Relaxed point defects in Fe4CoGa2 (R-3m)

Each is one defect in a periodic cell, named by the atoms that it adds and removes. Nearby atoms may have rearranged, and its site needn't be the most stable one. Unless it was free, the lattice is the bulk crystal's, which may come from another functional.

One Fe vacancy (Co11Fe43Ga22, net moment 122.5 μB), relaxed in r2SCAN:
76
Lattice="-6.1479 -5.9158 5.8308 -8.1972 2.3663 -5.8308 2.0493 -10.6485 0" pbc="T T T"
Ga -6.141 -3.538 -4.914
Ga -8.198 0.008 -4.885
Fe -6.142 -5.912 -4.082
Fe -8.199 -2.367 -4.09
Fe -6.139 1.182 -4.06
Fe -6.148 -8.28 -3.425
Fe -8.203 -4.739 -3.443
Fe -4.096 -4.734 -3.424
Fe -10.256 -1.184 -3.439
Fe -6.14 -1.192 -3.436
Fe -6.148 -10.649 -2.397
Fe -8.199 -7.098 -2.41
Fe -4.092 -7.102 -2.411
Fe -10.26 -3.554 -2.412
Fe -6.144 -3.559 -2.391
Fe -4.094 0 -2.403
Fe -10.246 -5.916 -1.763
Fe -2.049 -5.912 -1.763
Fe -8.192 -9.458 -1.695
Fe -4.1 -9.467 -1.684
Fe -6.142 -5.929 -1.7
Fe -12.296 -2.366 -1.741
Fe -8.203 -2.375 -1.738
Fe -4.099 -2.363 -1.731
Ga -8.198 -11.836 -0.922
Ga -10.256 -8.275 -0.906
Ga -6.146 -8.287 -0.875
Ga -2.04 -8.271 -0.927
Ga -12.294 -4.734 -0.901
Ga -8.2 -4.737 -0.92
Ga -4.09 -4.729 -0.907
Ga -6.155 -1.204 -0.918
Ga -2.051 -1.176 -0.908
Co -6.148 -10.697 -0.016
Co -10.212 -10.631 0.021
Co -2.086 -10.633 0.011
Co -12.313 -7.091 -0.001
Co -8.229 -7.08 -0.026
Co -4.066 -7.085 -0.025
Co 0.005 -7.094 -0.004
Co -6.147 -3.588 0.019
Co -10.245 -3.549 -0.013
Co -2.037 -3.531 -0.003
Co -0.003 -0.012 0
Ga -10.239 -13.022 0.908
Ga -6.15 -13.033 0.917
Ga -0.003 -9.456 0.909
Ga -8.027 -9.364 0.947
Ga -6.147 -6.111 0.944
Ga -10.25 -5.915 0.905
Ga -2.05 -5.91 0.9
Ga -4.105 -2.378 0.926
Ga -4.278 -9.369 0.954
Fe -8.18 -11.783 1.705
Fe -4.115 -11.788 1.711
Fe -10.194 -8.292 1.73
Fe -2.106 -8.295 1.704
Fe -8.159 -4.773 1.721
Fe -4.139 -4.771 1.726
Fe -0.011 -11.826 1.751
Fe -8.187 -14.194 2.382
Fe -6.15 -10.58 2.395
Fe -2.053 -10.648 2.406
Fe -8.136 -7.13 2.391
Fe -4.163 -7.137 2.393
Fe -6.146 -3.54 2.407
Fe -6.143 -13.009 3.427
Fe -2.048 -13.013 3.442
Fe -8.196 -9.461 3.443
Fe -4.103 -9.467 3.445
Fe -6.149 -5.909 3.443
Fe -6.148 -15.376 4.088
Fe -4.097 -11.834 4.087
Fe -6.148 -8.277 4.112
Ga -4.093 -14.196 4.934
Ga -6.15 -10.646 4.922

One Co vacancy (Co10Fe44Ga22, net moment 122.9 μB), relaxed in r2SCAN:
76
Lattice="-6.1479 -5.9158 5.8308 -8.1972 2.3663 -5.8308 2.0493 -10.6485 0" pbc="T T T"
Ga -6.151 -3.521 -4.932
Ga -8.196 0.023 -4.909
Fe -6.15 -5.89 -4.137
Fe -8.203 -2.368 -4.087
Fe -6.124 1.171 -4.135
Fe -6.146 -8.282 -3.476
Fe -8.201 -4.729 -3.429
Fe -4.098 -4.728 -3.434
Fe -10.25 -1.187 -3.432
Fe -6.143 -1.186 -3.436
Fe -6.148 -10.64 -2.407
Fe -8.188 -7.107 -2.407
Fe -4.11 -7.104 -2.407
Fe -10.241 -3.548 -2.396
Fe -6.148 -3.546 -2.398
Fe -4.102 0 -2.399
Fe -8.186 -9.458 -1.759
Fe -4.11 -9.462 -1.764
Fe -6.149 -5.925 -1.771
Fe -10.245 -5.918 -1.742
Fe -2.052 -5.913 -1.741
Fe -12.275 -2.35 -1.701
Fe -8.195 -2.37 -1.734
Fe -4.097 -2.367 -1.738
Ga -8.179 -11.814 -0.904
Ga -10.24 -8.286 -0.906
Ga -6.145 -8.28 -0.895
Ga -2.077 -8.273 -0.901
Ga -12.315 -4.715 -0.92
Ga -8.197 -4.74 -0.902
Ga -4.102 -4.736 -0.905
Ga -6.144 -1.175 -0.91
Ga -2.026 -1.171 -0.917
Co -10.263 -10.673 0
Co -2.02 -10.651 0
Co -6.142 -10.648 0.001
Co -12.308 -7.065 -0.007
Co -8.192 -7.104 -0.002
Co -4.104 -7.094 0.002
Co 0.013 -7.133 0.007
Co -6.154 -3.55 -0.001
Co -10.276 -3.547 0
Co -2.032 -3.525 0
Ga -10.27 -13.027 0.917
Ga -6.152 -13.023 0.91
Ga -8.194 -9.462 0.905
Ga -4.098 -9.458 0.902
Ga 0.02 -9.483 0.92
Ga -10.219 -5.925 0.901
Ga -6.15 -5.918 0.895
Ga -2.056 -5.912 0.906
Ga -4.117 -2.384 0.904
Fe -8.198 -11.831 1.738
Fe -4.1 -11.828 1.734
Fe -0.021 -11.848 1.701
Fe -10.244 -8.285 1.741
Fe -2.051 -8.28 1.742
Fe -6.147 -8.273 1.771
Fe -8.186 -4.736 1.764
Fe -4.109 -4.74 1.759
Fe -8.193 -14.198 2.399
Fe -6.148 -10.652 2.398
Fe -2.054 -10.65 2.396
Fe -8.186 -7.094 2.407
Fe -4.108 -7.091 2.407
Fe -6.148 -3.558 2.407
Fe -6.153 -13.012 3.436
Fe -2.045 -13.011 3.432
Fe -8.198 -9.47 3.434
Fe -4.095 -9.469 3.429
Fe -6.15 -5.916 3.476
Fe -6.172 -15.368 4.135
Fe -4.093 -11.83 4.087
Fe -6.145 -8.308 4.137
Ga -4.1 -14.221 4.909
Ga -6.145 -10.677 4.932

One Ga vacancy (Co11Fe44Ga21, net moment 126.1 μB), relaxed in r2SCAN:
76
Lattice="-6.1479 -5.9158 5.8308 -8.1972 2.3663 -5.8308 2.0493 -10.6485 0" pbc="T T T"
Co -6.154 -8.291 -5.775
Ga -6.132 -3.556 -4.912
Ga -8.197 0.008 -4.876
Fe -6.142 -5.928 -4.055
Fe -8.197 -2.38 -4.101
Fe -6.145 1.181 -4.032
Fe -8.201 -4.749 -3.44
Fe -4.096 -4.74 -3.423
Fe -10.253 -1.185 -3.436
Fe -6.14 -1.203 -3.429
Fe -6.147 -8.288 -3.311
Fe -6.145 -10.674 -2.393
Fe -8.216 -7.093 -2.405
Fe -4.078 -7.097 -2.409
Fe -10.267 -3.56 -2.412
Fe -6.14 -3.579 -2.39
Fe -4.098 0 -2.401
Fe -10.258 -5.916 -1.762
Fe -2.044 -5.913 -1.768
Fe -12.295 -2.363 -1.741
Fe -8.196 -2.391 -1.749
Fe -4.098 -2.365 -1.735
Fe -8.142 -9.434 -1.65
Fe -4.148 -9.448 -1.637
Fe -6.143 -5.989 -1.641
Ga -8.189 -11.844 -0.926
Ga -10.254 -8.273 -0.909
Ga -2.042 -8.27 -0.928
Ga -12.299 -4.73 -0.884
Ga -8.209 -4.74 -0.921
Ga -4.081 -4.735 -0.911
Ga -6.155 -1.22 -0.916
Ga -2.054 -1.168 -0.889
Fe -6.145 -8.29 -0.741
Co -6.143 -10.691 -0.028
Co -10.183 -10.621 0.019
Co -2.113 -10.624 0.011
Co -12.317 -7.1 0.006
Co -8.222 -7.084 -0.03
Co -4.076 -7.093 -0.033
Co 0.008 -7.102 -0.001
Co -6.142 -3.625 0.024
Co -10.247 -3.549 -0.008
Co -2.034 -3.53 0
Ga -10.238 -13.022 0.912
Ga -6.147 -13.038 0.912
Ga -0.01 -9.459 0.914
Ga -10.253 -5.911 0.909
Ga -2.054 -5.914 0.898
Ga -4.099 -2.374 0.927
Ga -4.306 -9.359 0.962
Ga -7.992 -9.347 0.954
Ga -6.147 -6.157 0.97
Fe -8.173 -11.778 1.695
Fe -4.114 -11.794 1.711
Fe -10.189 -8.294 1.721
Fe -2.118 -8.297 1.699
Fe -8.152 -4.776 1.719
Fe -4.142 -4.772 1.72
Fe -0.004 -11.824 1.774
Fe -8.188 -14.196 2.385
Fe -6.148 -10.59 2.396
Fe -2.051 -10.65 2.408
Fe -8.146 -7.125 2.406
Fe -4.161 -7.134 2.403
Fe -6.139 -3.541 2.419
Fe -6.14 -13.009 3.426
Fe -2.036 -13.011 3.443
Fe -8.194 -9.461 3.445
Fe -4.108 -9.471 3.451
Fe -6.148 -5.913 3.476
Fe -6.152 -15.377 4.087
Fe -4.089 -11.84 4.086
Fe -6.151 -8.282 4.134
Ga -6.149 -10.657 4.92
Ga -4.087 -14.201 4.951
